Relaxed structures from a DFT study of these cases:
- Ge on In's site with added H near the interface of amorphous Al2O3 on bixbyite In2O3(001)
- Ge on In's site near the interface of amorphous Al2O3 on bixbyite In2O3(001)

They can include metastable forms and reference structures, such as a clean host or a free molecule. Learned potentials proposed many of the starting structures, and made any amorphous part.

A periodic cell (Al44GeHIn47O138, charge +2), relaxed in r2SCAN:
231
Lattice="10.1571 0 0 0 10.1571 0 0 0 26.5713" pbc="T T T"
O 9.607 3.234 -0.001
O 6.487 4.03 0.136
O 1.972 4.548 0.285
O 3.878 9.49 0.352
In 2.682 7.784 0.936
In 7.879 2.705 1.111
In 0.08 4.984 1.062
In 7.595 7.765 1.125
In 0.215 9.842 1.053
In 5.295 0.587 1.239
In 2.707 2.799 1.22
In 5.342 5.439 1.244
O 9.318 1.246 2.107
O 6.31 9.108 2.136
O 4.199 4.049 2.244
O 1.185 6.446 2.153
O 4.001 6.803 2.333
O 1.713 9.179 2.42
O 8.746 4.144 2.495
O 6.79 6.348 2.531
O 9.065 8.66 2.479
O 3.664 1.351 2.551
O 6.508 1.75 2.636
O 1.382 3.631 2.687
In 7.826 0.128 3.31
In 2.649 5.254 3.293
In 0.473 7.775 3.645
In 5.516 7.768 3.645
In 9.977 2.684 3.664
In 4.912 2.686 3.753
In 2.656 0.171 3.976
In 7.79 5.232 4.054
O 6.432 3.69 4.839
O 4.01 8.738 4.752
O 8.74 1.276 4.884
O 1.344 1.727 4.852
O 3.641 4.15 4.929
O 1.73 6.352 4.889
O 9.111 6.813 4.857
O 6.793 9.201 4.863
O 1.25 9.122 5.222
O 4.091 1.351 5.295
O 9.207 4.036 5.289
O 6.319 6.447 5.255
In 0.153 0.522 6.205
In 2.683 2.718 6.231
In 7.764 2.686 6.206
In 5.2 4.907 6.224
In 0.172 5.581 6.215
In 2.689 7.783 6.179
In 7.742 7.786 6.199
In 5.227 9.972 6.184
O 6.331 1.354 7.196
O 4.099 6.444 7.211
O 9.171 9.155 7.163
O 1.262 4.064 7.291
O 3.648 9.205 7.543
O 1.698 1.299 7.604
O 6.783 4.107 7.557
O 1.355 6.837 7.636
O 6.421 8.748 7.636
O 9.086 1.76 7.699
O 3.995 3.684 7.726
O 8.758 6.376 7.668
In 7.744 0.162 8.407
In 2.664 5.275 8.454
In 4.885 7.79 8.727
In 9.993 7.856 8.663
In 0.479 2.71 8.776
In 5.559 2.684 8.756
In 2.684 0.162 9.081
In 7.729 5.208 9.058
O 6.482 6.802 9.846
O 4.001 1.738 9.923
O 1.326 8.748 9.907
O 8.72 9.118 9.932
O 6.813 1.283 9.962
O 9.214 3.792 10.009
O 3.671 6.378 9.965
O 1.575 4.274 10.142
O 6.393 4.051 10.308
O 4.112 9.155 10.303
O 1.229 1.367 10.36
O 9.514 6.346 10.517
H 10.011 6.943 11.104
In 5.18 0.562 11.334
In 2.672 2.651 11.345
In 7.791 2.721 11.294
In 5.243 5.577 11.288
In 2.728 7.826 11.278
In 7.613 7.865 11.317
In 0.116 9.978 11.331
Ge 0.193 4.718 11.369
O 4.095 4.021 12.149
O 1.095 6.221 12.273
O 6.232 9.166 12.271
O 9.151 1.376 12.387
O 8.898 4.28 12.507
O 6.411 1.855 12.638
O 1.226 3.624 12.62
O 6.777 6.364 12.595
O 9.097 8.716 12.623
O 3.992 6.853 12.683
O 1.673 9.075 12.67
O 3.587 1.285 12.835
In 2.699 5.254 13.355
In 7.64 0.138 13.475
In 4.891 2.711 13.895
In 0.411 7.655 13.852
In 9.977 2.692 13.957
In 5.472 7.724 13.983
In 7.859 5.321 14.136
In 2.541 0.024 14.299
O 3.71 4.189 14.776
O 8.886 6.978 14.868
O 6.973 8.929 14.884
O 4.14 9.018 15.012
O 1.055 1.396 15.061
O 6.7 3.562 15.064
O 8.669 1.133 15.195
O 5.806 1.2 15.174
O 6.058 6.098 15.223
O 2.048 6.315 15.162
O 9.313 4.17 15.278
O 1.081 8.912 15.436
Al 7.23 1.995 15.793
Al 7.999 8.07 15.974
Al 4.768 0.12 16.098
Al 10.134 0.16 16.111
O 3.338 1.165 16.218
Al 6.049 4.729 16.284
Al 3.028 4.886 16.275
O 1.552 3.857 16.371
Al 1.914 2.088 16.732
Al 0.007 4.757 16.713
Al 1.652 7.281 16.672
O 9.124 9.063 16.935
O 4.615 4.072 17.079
O 0.087 6.487 17.172
O 7.05 7.565 17.348
O 7.486 4.854 17.386
O 0.634 1.073 17.527
O 7.272 2.058 17.542
O 2.834 6.108 17.581
O 5.576 9.878 17.576
O 1.454 8.488 18.012
O 9.756 3.909 18.299
O 2.448 2.795 18.431
Al 7.997 3.433 18.442
Al 7.601 6.3 18.414
Al 9.86 8.142 18.387
Al 4.174 3.199 18.556
Al 5.852 8.274 18.584
Al 6.496 0.803 18.719
O 4.129 7.97 18.94
Al 0.758 0.71 19.282
Al 1.093 3.593 19.348
Al 2.601 8.716 19.342
O 4.998 1.803 19.358
Al 3.333 6.208 19.38
O 6.216 6.593 19.401
O 8.91 6.949 19.451
O 4.283 4.571 19.637
O 6.816 9.4 19.597
O 9.739 9.543 19.61
O 2.462 0.271 19.743
O 6.92 3.923 19.715
O 7.713 1.462 20.003
O 0.308 2.201 20.168
O 1.877 4.898 20.22
O 2.099 7.329 20.286
Al 5.943 5.331 20.608
Al 8.233 9.842 20.663
Al 3.941 1.017 20.771
Al 6.503 2.578 20.917
O 4.292 6.269 21.205
Al 8.576 6.79 21.266
Al 3.704 4.248 21.417
O 3.108 2.486 21.497
Al 9.292 2.283 21.583
Al 1.668 6.175 21.635
O 5.552 1.232 21.723
O 7.314 5.686 21.741
O 5.456 3.951 21.784
O 7.906 8.38 21.798
O 3.746 9.506 21.763
O 9.176 0.55 22.011
O 10.062 6.123 22.005
O 7.777 2.962 22.094
Al 4.001 7.726 22.193
O 0.17 3.402 22.514
O 2.503 4.688 22.675
Al 1.849 2.871 22.823
O 1.501 0.988 22.944
O 2.408 7.364 22.854
Al 6.953 4.245 23.087
Al 2.943 0.005 23.197
Al 6.954 8.304 23.344
Al 0.013 0.089 23.397
Al 9.972 4.967 23.41
Al 5.742 1.196 23.472
O 5.23 7.745 23.488
O 0.122 8.586 23.955
O 6.911 10.032 23.98
O 4.118 0.937 24.116
O 6.181 2.739 24.161
O 8.447 4.678 24.173
O 6.134 5.396 24.176
O 7.96 7.386 24.44
Al 1.767 7.718 24.53
O 1.678 3.172 24.609
O 0.867 5.893 24.57
O 2.509 9.363 24.656
O 9.502 1.071 24.779
Al 4.845 6.378 24.887
Al 2.341 4.894 25.166
O 4.123 4.605 25.324
Al 7.505 5.805 25.258
Al 7.936 0.366 25.373
O 3.146 6.827 25.448
Al 9.462 7.785 25.392
Al 0.48 2.266 25.568
Al 5.284 3.285 25.57
Al 3.241 0.486 25.744
O 6.034 6.75 26.295
O 0.886 8.09 26.334
O 8.622 9.161 26.312
O 4.234 2.022 26.434
O 1.603 1.186 26.53
O 6.959 1.179 26.528
O 8.801 6.35 26.547

A periodic cell (Al44GeHIn47O138, charge +2), relaxed in r2SCAN:
231
Lattice="10.1571 0 0 0 10.1571 0 0 0 26.5713" pbc="T T T"
O 9.615 3.238 -0.002
O 6.498 4.037 0.131
O 1.98 4.538 0.293
O 3.89 9.491 0.352
In 2.693 7.786 0.942
In 7.889 2.707 1.115
In 0.09 4.982 1.074
In 7.607 7.768 1.133
In 0.225 9.844 1.057
In 5.306 0.588 1.245
In 2.718 2.795 1.234
In 5.356 5.442 1.253
O 9.329 1.251 2.109
O 6.321 9.11 2.142
O 4.215 4.047 2.247
O 1.205 6.446 2.151
O 4.015 6.805 2.338
O 1.727 9.181 2.418
O 8.757 4.142 2.496
O 6.804 6.348 2.532
O 9.08 8.666 2.475
O 3.679 1.351 2.556
O 6.521 1.754 2.639
O 1.394 3.632 2.699
In 7.84 0.131 3.317
In 2.667 5.255 3.303
In 0.49 7.775 3.641
In 9.99 2.681 3.676
In 5.531 7.767 3.656
In 4.93 2.688 3.762
In 2.671 0.169 3.981
In 7.805 5.232 4.057
O 9.128 6.814 4.828
O 4.024 8.739 4.758
O 8.755 1.271 4.894
O 1.356 1.716 4.858
O 6.451 3.688 4.855
O 3.666 4.153 4.934
O 1.748 6.356 4.892
O 6.812 9.2 4.867
O 1.264 9.118 5.218
O 4.108 1.35 5.296
O 9.222 4.034 5.287
O 6.34 6.446 5.253
In 0.164 0.501 6.217
In 2.698 2.718 6.224
In 7.784 2.691 6.224
In 5.234 4.91 6.238
In 0.182 5.589 6.21
In 2.697 7.789 6.191
In 7.775 7.785 6.199
In 5.245 9.971 6.188
O 6.346 1.357 7.201
O 4.122 6.452 7.205
O 9.206 9.129 7.199
O 1.275 4.057 7.272
O 3.669 9.207 7.548
O 1.718 1.298 7.604
O 6.817 4.113 7.6
O 8.761 6.37 7.604
O 1.365 6.834 7.646
O 6.438 8.742 7.634
O 9.1 1.748 7.701
O 4.018 3.684 7.72
In 7.765 0.14 8.394
In 2.688 5.282 8.42
In 4.904 7.794 8.736
In 0.499 2.701 8.76
In 5.572 2.69 8.764
In 9.986 7.777 8.751
In 2.698 0.163 9.082
In 7.802 5.236 9.095
O 6.792 1.238 9.949
O 4.002 1.75 9.943
O 6.473 6.81 9.871
O 1.338 8.772 9.893
O 3.678 6.378 9.953
O 8.736 9.149 9.957
O 9.26 3.686 10.06
O 1.597 4.327 10.093
O 6.437 4.047 10.346
O 4.101 9.147 10.314
O 1.236 1.374 10.367
O 9.349 6.268 10.396
In 7.797 2.626 11.232
Ge 0.2 4.892 11.211
In 5.168 0.528 11.337
In 2.63 2.674 11.34
In 5.235 5.58 11.268
In 2.694 7.801 11.256
In 7.718 7.813 11.313
In 0.129 9.977 11.322
H 8.077 5.148 12.041
O 4.06 4.027 12.133
O 1.128 6.281 12.199
O 6.258 9.12 12.262
O 9.16 1.428 12.415
O 8.761 4.543 12.416
O 6.408 1.837 12.629
O 1.083 3.7 12.56
O 6.833 6.29 12.6
O 4.005 6.848 12.674
O 9.09 8.784 12.666
O 1.675 9.083 12.668
O 3.558 1.299 12.842
In 2.67 5.263 13.329
In 7.63 0.129 13.475
In 0.396 7.66 13.803
In 4.877 2.711 13.873
In 10.03 2.647 13.984
In 5.468 7.733 13.96
In 2.547 0.001 14.295
In 7.811 5.352 14.315
O 3.678 4.178 14.754
O 8.881 7.017 14.884
O 6.948 8.935 14.902
O 4.139 9.01 15.011
O 1.071 1.361 15.079
O 6.678 3.566 15.09
O 2.008 6.287 15.146
O 8.671 1.133 15.205
O 5.792 1.202 15.165
O 9.331 4.164 15.236
O 5.988 6.098 15.258
O 1.069 8.88 15.436
Al 7.218 1.985 15.792
Al 7.993 8.105 15.993
Al 4.771 0.11 16.097
Al 10.142 0.14 16.125
O 3.34 1.144 16.244
Al 5.992 4.717 16.317
Al 2.996 4.875 16.253
O 1.536 3.822 16.363
Al 0.007 4.738 16.708
Al 1.617 7.275 16.651
Al 1.921 2.064 16.756
O 9.12 9.072 16.96
O 4.565 4.046 17.081
O 0.064 6.464 17.165
O 7.466 4.844 17.376
O 7.055 7.558 17.352
O 0.632 1.056 17.539
O 7.253 2.049 17.54
O 2.806 6.096 17.561
O 5.582 9.864 17.572
O 1.439 8.469 18.012
O 9.737 3.889 18.283
O 2.425 2.782 18.443
Al 7.981 3.416 18.443
Al 7.606 6.29 18.414
Al 9.852 8.143 18.409
Al 4.148 3.183 18.569
Al 5.846 8.261 18.586
Al 6.484 0.792 18.723
O 4.12 7.951 18.922
Al 0.753 0.705 19.297
Al 1.072 3.592 19.348
Al 2.599 8.707 19.332
O 4.983 1.788 19.356
Al 3.295 6.188 19.367
O 6.216 6.583 19.394
O 8.909 6.941 19.458
O 4.264 4.562 19.639
O 6.804 9.391 19.605
O 9.734 9.54 19.625
O 2.457 0.26 19.745
O 6.908 3.921 19.71
O 7.702 1.459 19.995
O 0.297 2.2 20.174
O 1.846 4.916 20.188
O 2.1 7.332 20.291
Al 5.94 5.336 20.613
Al 8.222 9.841 20.672
Al 3.942 1.007 20.779
Al 6.505 2.578 20.921
O 4.296 6.263 21.209
Al 8.576 6.789 21.277
Al 3.718 4.244 21.426
O 3.112 2.484 21.497
Al 9.297 2.283 21.599
Al 1.665 6.174 21.637
O 5.556 1.231 21.725
O 7.314 5.683 21.74
O 5.461 3.949 21.785
O 7.903 8.379 21.804
O 3.75 9.503 21.766
O 9.171 0.55 22.017
O 10.061 6.122 22.013
O 7.781 2.965 22.091
Al 4.003 7.721 22.195
O 0.172 3.401 22.522
O 2.494 4.687 22.649
Al 1.853 2.87 22.823
O 1.503 0.984 22.939
O 2.41 7.361 22.858
Al 6.959 4.245 23.093
Al 2.945 0.002 23.202
Al 0.015 0.087 23.401
Al 9.978 4.966 23.419
Al 6.954 8.303 23.354
Al 5.745 1.196 23.477
O 5.231 7.746 23.492
O 0.125 8.583 23.956
O 6.915 10.033 23.984
O 4.12 0.939 24.115
O 6.186 2.74 24.16
O 8.45 4.677 24.177
O 6.139 5.399 24.176
O 7.965 7.384 24.444
Al 1.772 7.717 24.538
O 1.688 3.174 24.607
O 0.878 5.887 24.574
O 2.513 9.363 24.661
O 9.509 1.073 24.781
Al 4.849 6.376 24.892
Al 2.347 4.893 25.182
O 4.127 4.602 25.312
Al 7.507 5.803 25.268
Al 7.942 0.369 25.377
Al 9.465 7.787 25.398
O 3.151 6.825 25.455
Al 0.49 2.268 25.572
Al 5.291 3.286 25.573
Al 3.249 0.488 25.748
O 6.039 6.75 26.297
O 0.893 8.089 26.334
O 8.627 9.164 26.313
O 4.242 2.023 26.436
O 1.612 1.187 26.532
O 6.965 1.186 26.529
O 8.808 6.351 26.551

A periodic cell (Al44GeHIn47O138, charge +2), relaxed in r2SCAN:
231
Lattice="10.1571 0 0 0 10.1571 0 0 0 26.5713" pbc="T T T"
O 9.614 3.23 -0.003
O 6.494 4.027 0.136
O 1.978 4.543 0.281
O 3.888 9.487 0.349
In 2.693 7.779 0.93
In 0.222 9.838 1.045
In 7.888 2.702 1.109
In 0.088 4.981 1.057
In 7.599 7.764 1.12
In 5.304 0.586 1.236
In 2.715 2.798 1.218
In 5.347 5.438 1.243
O 9.328 1.244 2.106
O 6.317 9.107 2.136
O 4.208 4.048 2.248
O 1.2 6.437 2.151
O 4.01 6.802 2.336
O 1.722 9.174 2.409
O 3.674 1.353 2.546
O 8.759 4.139 2.493
O 6.798 6.344 2.525
O 9.073 8.659 2.469
O 6.516 1.75 2.635
O 1.396 3.625 2.694
In 7.835 0.126 3.305
In 2.66 5.25 3.301
In 0.481 7.767 3.628
In 5.53 7.765 3.647
In 9.987 2.679 3.666
In 4.924 2.685 3.752
In 2.664 0.171 3.96
In 7.807 5.233 4.045
O 4.021 8.747 4.744
O 6.45 3.686 4.84
O 9.122 6.814 4.832
O 8.743 1.272 4.882
O 1.348 1.716 4.857
O 3.658 4.152 4.944
O 1.741 6.345 4.899
O 6.809 9.199 4.863
O 6.346 6.446 5.247
O 1.252 9.118 5.194
O 4.102 1.348 5.287
O 9.222 4.031 5.292
In 0.143 0.484 6.194
In 2.696 2.702 6.221
In 7.769 2.687 6.215
In 5.253 4.904 6.224
In 0.161 5.591 6.215
In 2.687 7.813 6.165
In 7.771 7.788 6.203
In 5.245 9.974 6.181
O 6.33 1.361 7.206
O 4.144 6.478 7.174
O 9.199 9.125 7.201
O 1.258 4.048 7.327
O 3.66 9.21 7.539
O 1.704 1.281 7.588
O 6.824 4.121 7.595
O 8.763 6.372 7.627
O 1.355 6.857 7.621
O 6.429 8.747 7.63
O 9.074 1.727 7.678
O 4.021 3.686 7.709
In 2.713 5.318 8.288
In 7.748 0.137 8.414
In 0.452 2.643 8.733
In 4.895 7.803 8.739
In 5.584 2.703 8.781
In 9.976 7.78 8.768
In 2.703 0.169 9.076
In 7.789 5.249 9.12
O 4.004 1.747 9.949
O 6.425 6.813 9.863
O 1.332 8.786 9.897
O 6.827 1.286 9.96
O 3.602 6.338 9.961
O 8.723 9.136 9.956
O 9.344 3.716 10.06
O 1.603 4.603 10.202
O 1.241 1.408 10.347
O 6.434 4.056 10.334
O 4.107 9.15 10.301
O 9.258 6.284 10.472
H 2.319 5.15 10.584
In 5.214 0.536 11.326
In 7.813 2.71 11.303
In 5.239 5.584 11.288
In 7.713 7.776 11.337
In 2.698 7.855 11.283
In 0.101 9.986 11.326
In 2.654 2.576 11.435
Ge 0.018 4.909 11.386
O 4.029 4.04 12.101
O 6.264 9.134 12.247
O 1.037 6.27 12.294
O 9.161 1.392 12.391
O 8.828 4.307 12.533
O 6.406 1.852 12.639
O 1.183 3.671 12.569
O 6.742 6.358 12.627
O 3.954 6.851 12.669
O 9.079 8.777 12.667
O 1.661 9.119 12.663
O 3.6 1.266 12.864
In 2.649 5.256 13.363
In 7.633 0.126 13.475
In 0.366 7.689 13.826
In 4.897 2.706 13.907
In 9.987 2.711 13.943
In 5.465 7.719 13.964
In 7.828 5.322 14.171
In 2.533 0.01 14.321
O 3.689 4.167 14.756
O 8.865 6.984 14.871
O 6.944 8.933 14.898
O 4.137 9.006 15.01
O 1.051 1.401 15.057
O 6.693 3.56 15.078
O 8.665 1.128 15.195
O 5.801 1.202 15.184
O 6.024 6.096 15.244
O 2.074 6.294 15.186
O 9.312 4.167 15.281
O 1.067 8.902 15.429
Al 7.232 1.99 15.796
Al 7.982 8.078 15.978
Al 4.772 0.105 16.097
Al 10.121 0.163 16.106
O 3.332 1.144 16.224
Al 6.038 4.726 16.301
Al 3.025 4.886 16.265
O 1.552 3.848 16.373
Al 1.913 2.081 16.731
Al 0.009 4.75 16.716
Al 1.65 7.267 16.674
O 9.117 9.064 16.936
O 4.6 4.059 17.073
O 0.083 6.481 17.169
O 7.481 4.848 17.392
O 7.049 7.561 17.355
O 0.63 1.067 17.524
O 7.274 2.052 17.546
O 2.829 6.093 17.593
O 5.576 9.87 17.579
O 1.453 8.481 18.008
O 9.755 3.906 18.303
O 2.443 2.784 18.434
Al 7.998 3.426 18.446
Al 7.603 6.295 18.418
Al 9.858 8.139 18.383
Al 4.168 3.191 18.556
Al 5.851 8.268 18.589
Al 6.495 0.797 18.721
O 4.129 7.963 18.943
Al 0.758 0.704 19.279
Al 2.599 8.707 19.34
O 4.997 1.797 19.357
Al 1.093 3.587 19.351
Al 3.333 6.2 19.382
O 6.218 6.588 19.407
O 8.912 6.944 19.452
O 4.286 4.563 19.636
O 6.814 9.395 19.602
O 9.739 9.538 19.608
O 2.461 0.262 19.743
O 6.922 3.917 19.719
O 7.713 1.457 20.005
O 0.308 2.194 20.169
O 1.882 4.887 20.23
O 2.098 7.321 20.287
Al 5.945 5.323 20.61
Al 8.234 9.837 20.663
Al 3.941 1.01 20.77
Al 6.503 2.572 20.919
O 4.291 6.261 21.206
Al 8.579 6.784 21.267
Al 3.704 4.242 21.417
O 3.109 2.48 21.497
Al 9.293 2.277 21.583
Al 1.67 6.17 21.637
O 5.553 1.226 21.723
O 7.317 5.679 21.743
O 5.457 3.945 21.787
O 7.91 8.374 21.799
O 3.749 9.499 21.763
O 9.177 0.544 22.012
O 10.064 6.117 22.006
O 7.779 2.955 22.096
Al 4.004 7.72 22.191
O 0.172 3.394 22.515
O 2.507 4.681 22.682
Al 1.852 2.864 22.822
O 1.505 0.981 22.943
O 2.412 7.358 22.855
Al 6.957 4.239 23.087
Al 2.947 -0.001 23.198
Al 6.957 8.298 23.343
Al 0.017 0.083 23.395
Al 9.975 4.96 23.409
Al 5.745 1.191 23.471
O 5.234 7.738 23.487
O 0.126 8.579 23.953
O 6.914 10.026 23.979
O 4.121 0.932 24.116
O 6.186 2.733 24.162
O 8.45 4.67 24.174
O 6.138 5.389 24.177
O 7.964 7.38 24.439
Al 1.771 7.714 24.531
O 1.684 3.164 24.609
O 0.87 5.885 24.57
O 2.512 9.358 24.657
O 9.507 1.065 24.779
Al 4.849 6.374 24.885
Al 2.346 4.885 25.16
O 4.128 4.601 25.325
Al 7.509 5.799 25.258
Al 7.94 0.361 25.37
O 3.151 6.824 25.448
Al 9.467 7.778 25.389
Al 0.485 2.26 25.567
Al 5.29 3.283 25.569
Al 3.247 0.482 25.742
O 6.038 6.748 26.293
O 0.891 8.083 26.333
O 8.627 9.155 26.307
O 4.241 2.019 26.433
O 1.609 1.181 26.53
O 6.968 1.175 26.529
O 8.806 6.344 26.546

A periodic cell (Al44GeHIn47O138, charge +2), relaxed in r2SCAN:
231
Lattice="10.1571 0 0 0 10.1571 0 0 0 26.5713" pbc="T T T"
O 9.62 3.234 0
O 6.496 4.029 0.138
O 1.985 4.535 0.296
O 3.892 9.488 0.357
In 2.696 7.783 0.945
In 7.892 2.703 1.116
In 0.093 4.976 1.079
In 7.61 7.763 1.134
In 0.228 9.842 1.06
In 5.309 0.586 1.246
In 2.719 2.791 1.238
In 5.36 5.439 1.258
O 9.33 1.247 2.109
O 6.322 9.106 2.141
O 4.213 4.046 2.25
O 1.204 6.443 2.154
O 4.016 6.802 2.341
O 1.727 9.178 2.422
O 8.754 4.14 2.498
O 6.804 6.348 2.537
O 9.08 8.663 2.478
O 3.678 1.347 2.559
O 6.519 1.751 2.639
O 1.391 3.631 2.699
In 7.837 0.127 3.316
In 2.664 5.253 3.307
In 0.485 7.77 3.645
In 9.986 2.68 3.678
In 5.528 7.768 3.659
In 4.927 2.685 3.764
In 2.667 0.167 3.985
In 7.798 5.228 4.062
O 9.119 6.812 4.835
O 4.017 8.737 4.763
O 8.746 1.272 4.888
O 1.351 1.716 4.86
O 6.443 3.688 4.855
O 3.659 4.152 4.935
O 1.739 6.352 4.896
O 6.804 9.2 4.867
O 1.256 9.115 5.219
O 4.101 1.351 5.3
O 9.214 4.031 5.29
O 6.327 6.446 5.259
In 0.152 0.498 6.212
In 2.691 2.721 6.228
In 7.774 2.688 6.225
In 5.218 4.909 6.245
In 0.169 5.586 6.218
In 2.687 7.786 6.195
In 7.763 7.785 6.203
In 5.238 9.973 6.192
O 6.336 1.357 7.208
O 4.099 6.445 7.218
O 9.192 9.131 7.197
O 1.267 4.058 7.277
O 1.712 1.292 7.6
O 6.802 4.115 7.589
O 8.746 6.37 7.618
O 1.35 6.834 7.65
O 6.428 8.748 7.634
O 3.652 9.208 7.552
O 9.096 1.734 7.686
O 3.997 3.689 7.734
In 7.753 0.148 8.414
In 2.658 5.282 8.453
In 4.892 7.791 8.725
In 9.973 7.788 8.734
In 0.491 2.686 8.751
In 5.564 2.695 8.768
In 2.693 0.179 9.087
In 7.759 5.238 9.1
O 6.444 6.813 9.859
O 1.335 8.752 9.918
O 6.796 1.265 9.966
O 3.994 1.77 9.956
O 9.189 3.643 9.998
O 3.648 6.394 9.98
O 8.727 9.123 9.954
O 1.516 4.295 10.113
O 6.379 4.053 10.331
O 4.132 9.185 10.292
O 1.242 1.383 10.375
O 9.317 6.227 10.425
Ge 0.036 4.722 11.229
In 5.182 0.562 11.346
In 7.753 2.689 11.299
In 5.223 5.584 11.285
In 7.682 7.795 11.318
In 2.777 7.899 11.284
In 0.118 9.988 11.327
In 2.643 2.704 11.356
H 0.387 6.894 11.492
O 0.933 6.376 12.125
O 4.068 4.051 12.199
O 6.247 9.138 12.259
O 9.159 1.387 12.397
O 8.85 4.263 12.487
O 1.217 3.796 12.624
O 6.742 6.364 12.614
O 9.09 8.745 12.647
O 6.396 1.834 12.662
O 3.942 6.851 12.704
O 1.671 9.109 12.67
O 3.557 1.329 12.854
In 2.675 5.283 13.42
In 7.646 0.119 13.463
In 4.88 2.731 13.9
In 9.975 2.743 13.915
In 0.368 7.744 13.916
In 5.465 7.735 13.977
In 7.849 5.338 14.132
In 2.516 0.063 14.307
O 3.75 4.262 14.837
O 8.827 7.014 14.88
O 6.923 8.974 14.914
O 1.816 6.483 14.967
O 4.112 9.021 15.007
O 1.033 1.477 15.066
O 6.706 3.568 15.061
O 8.647 1.133 15.199
O 5.759 1.235 15.203
O 6.047 6.109 15.243
O 9.316 4.199 15.259
O 1.039 9.035 15.444
Al 7.211 1.991 15.791
Al 7.957 8.1 15.986
Al 4.751 0.112 16.101
Al 10.082 0.205 16.116
O 3.311 1.156 16.225
Al 6.072 4.731 16.285
O 1.562 3.871 16.358
Al 3.134 4.705 16.422
Al 1.65 7.26 16.627
Al 1.883 2.077 16.714
Al 0.005 4.765 16.697
O 9.102 9.073 16.949
O 4.687 3.992 17.131
O 0.096 6.484 17.166
O 7.499 4.855 17.391
O 7.034 7.56 17.357
O 0.615 1.085 17.539
O 7.277 2.047 17.544
O 2.864 6.093 17.487
O 5.562 9.87 17.583
O 1.473 8.46 17.983
O 9.76 3.897 18.276
O 2.464 2.815 18.403
Al 8.001 3.426 18.436
Al 7.61 6.303 18.416
Al 9.873 8.138 18.371
Al 4.199 3.148 18.61
Al 5.848 8.261 18.588
Al 6.511 0.782 18.718
O 4.126 7.931 18.919
Al 0.765 0.704 19.288
Al 1.091 3.596 19.328
Al 2.61 8.709 19.317
O 5.013 1.762 19.383
Al 3.313 6.189 19.374
O 6.228 6.581 19.41
O 8.923 6.946 19.446
O 4.277 4.555 19.645
O 6.825 9.382 19.596
O 9.759 9.53 19.609
O 2.474 0.262 19.732
O 6.92 3.899 19.714
O 7.726 1.441 20.006
O 1.857 4.938 20.148
O 0.326 2.204 20.165
O 2.113 7.34 20.286
Al 5.964 5.322 20.615
Al 8.247 9.828 20.663
Al 3.96 0.992 20.793
Al 6.524 2.558 20.928
O 4.304 6.254 21.211
Al 8.592 6.784 21.265
Al 3.743 4.242 21.435
O 3.13 2.481 21.492
Al 9.31 2.274 21.585
Al 1.676 6.175 21.624
O 5.571 1.219 21.739
O 7.337 5.672 21.738
O 5.481 3.941 21.791
O 7.919 8.372 21.799
O 3.759 9.499 21.768
O 9.199 0.54 22.006
O 10.075 6.118 22.005
O 7.796 2.95 22.099
Al 4.013 7.715 22.195
O 0.181 3.396 22.511
O 2.494 4.684 22.625
Al 1.861 2.867 22.815
O 1.52 0.983 22.942
O 2.42 7.356 22.855
Al 6.977 4.235 23.097
Al 2.958 10.154 23.207
Al 6.969 8.299 23.35
Al 0.03 0.084 23.4
Al 9.992 4.961 23.412
Al 5.76 1.188 23.488
O 5.244 7.74 23.488
O 0.136 8.58 23.957
O 6.93 10.026 23.986
O 4.132 0.931 24.122
O 6.198 2.735 24.168
O 8.466 4.673 24.177
O 6.153 5.393 24.175
O 7.976 7.381 24.444
Al 1.781 7.711 24.536
O 1.691 3.178 24.6
O 0.889 5.885 24.569
O 2.522 9.357 24.663
O 9.519 1.07 24.778
Al 4.86 6.368 24.89
Al 2.352 4.893 25.188
O 4.131 4.595 25.299
Al 7.52 5.801 25.265
Al 7.954 0.365 25.378
Al 9.476 7.784 25.399
O 3.16 6.819 25.455
Al 0.496 2.269 25.569
Al 5.294 3.281 25.575
Al 3.253 0.484 25.752
O 6.046 6.742 26.297
O 0.901 8.085 26.335
O 8.637 9.16 26.315
O 4.246 2.02 26.439
O 1.617 1.186 26.529
O 6.972 1.178 26.529
O 8.815 6.347 26.552
